Relaxed surfaces of HfSnGeS4 (Pnma)

Miller indices refer to the conventional cell with roughly a = 11.8 Å, b = 3.7 Å, c = 14.3 Å. A slab's termination, or an adsorbate's site, needn't be the most stable one. Unless it was free, the lattice is the bulk crystal's, which may come from another functional.

A (001) slab (4 Ge, 4 Hf, 16 S and 4 Sn atoms), relaxed in r2SCAN+rVV10:
28
Lattice="3.7098 0 0 0 11.6406 0 0 0 31.439" pbc="T T F"
Sn 0.927 7.521 7.718
S 2.782 9.101 8.555
S 0.927 6.303 9.967
Ge 0.927 11.353 10.139
Hf 2.782 7.856 10.81
S 2.782 0.867 11.14
S 0.927 9.421 11.647
S 0.927 3.683 12.434
S 2.782 6.757 13.074
Hf 2.782 2.185 13.343
Ge 0.927 5.492 14.054
S 0.927 0.689 14.288
Sn 2.782 9.619 14.812
S 2.782 3.494 15.486
S 0.927 8.147 15.953
Sn 0.927 2.021 16.627
S 2.782 10.951 17.151
Ge 2.782 6.148 17.385
Hf 0.927 9.456 18.096
S 0.927 4.884 18.365
S 2.782 7.957 19.005
S 2.782 2.22 19.792
S 0.927 10.773 20.299
Hf 0.927 3.785 20.629
Ge 2.782 0.288 21.3
S 2.782 5.337 21.472
S 0.927 2.54 22.884
Sn 2.782 4.119 23.721

A (101) slab (8 Ge, 8 Hf, 32 S and 8 Sn atoms), relaxed in r2SCAN+rVV10:
56
Lattice="3.7098 0 0 0 18.6507 0 0 0 33.9778" pbc="T T F"
S 2.782 1.929 7.638
S 0.927 4.799 8.936
Ge 0.927 16.221 8.927
Ge 2.782 6.301 9.113
Hf 0.927 2.258 9.159
S 0.927 8.933 9.782
S 0.927 18.395 9.933
S 2.782 15.348 10.222
Sn 2.782 10.693 10.339
S 2.782 2.489 11.072
S 2.782 6.43 11.599
Sn 2.782 18.632 11.818
S 0.927 12.868 12.109
Hf 0.927 8.09 12.151
Hf 2.782 14.518 12.667
S 2.782 9.765 12.762
Sn 0.927 3.899 13.275
S 0.927 16.171 13.291
S 0.927 1.312 13.953
S 0.927 7.181 14.539
Sn 0.927 11.901 14.674
S 2.782 13.71 15.039
S 2.782 4.05 15.207
Hf 2.782 1.631 15.675
Ge 0.927 16.166 15.767
Ge 2.782 7.103 16.102
S 2.782 17.711 16.068
S 2.782 9.549 16.553
S 0.927 1.836 17.425
Ge 0.927 4.282 17.876
S 0.927 12.325 17.91
Ge 2.782 13.87 18.211
Hf 0.927 9.754 18.303
S 0.927 7.335 18.771
S 0.927 16.326 18.938
Sn 2.782 18.135 19.304
S 2.782 4.204 19.439
S 2.782 10.073 20.025
Sn 2.782 7.487 20.703
S 2.782 13.865 20.687
S 0.927 1.62 21.216
Hf 0.927 15.518 21.31
Hf 2.782 3.295 21.827
S 2.782 17.168 21.869
Sn 0.927 11.404 22.16
S 0.927 4.955 22.379
S 0.927 8.897 22.906
Sn 0.927 0.692 23.639
S 0.927 14.688 23.756
S 2.782 11.641 24.045
S 2.782 2.452 24.196
Hf 2.782 9.127 24.819
Ge 0.927 5.084 24.864
S 2.782 6.587 25.041
Ge 2.782 13.815 25.05
S 0.927 9.456 26.34
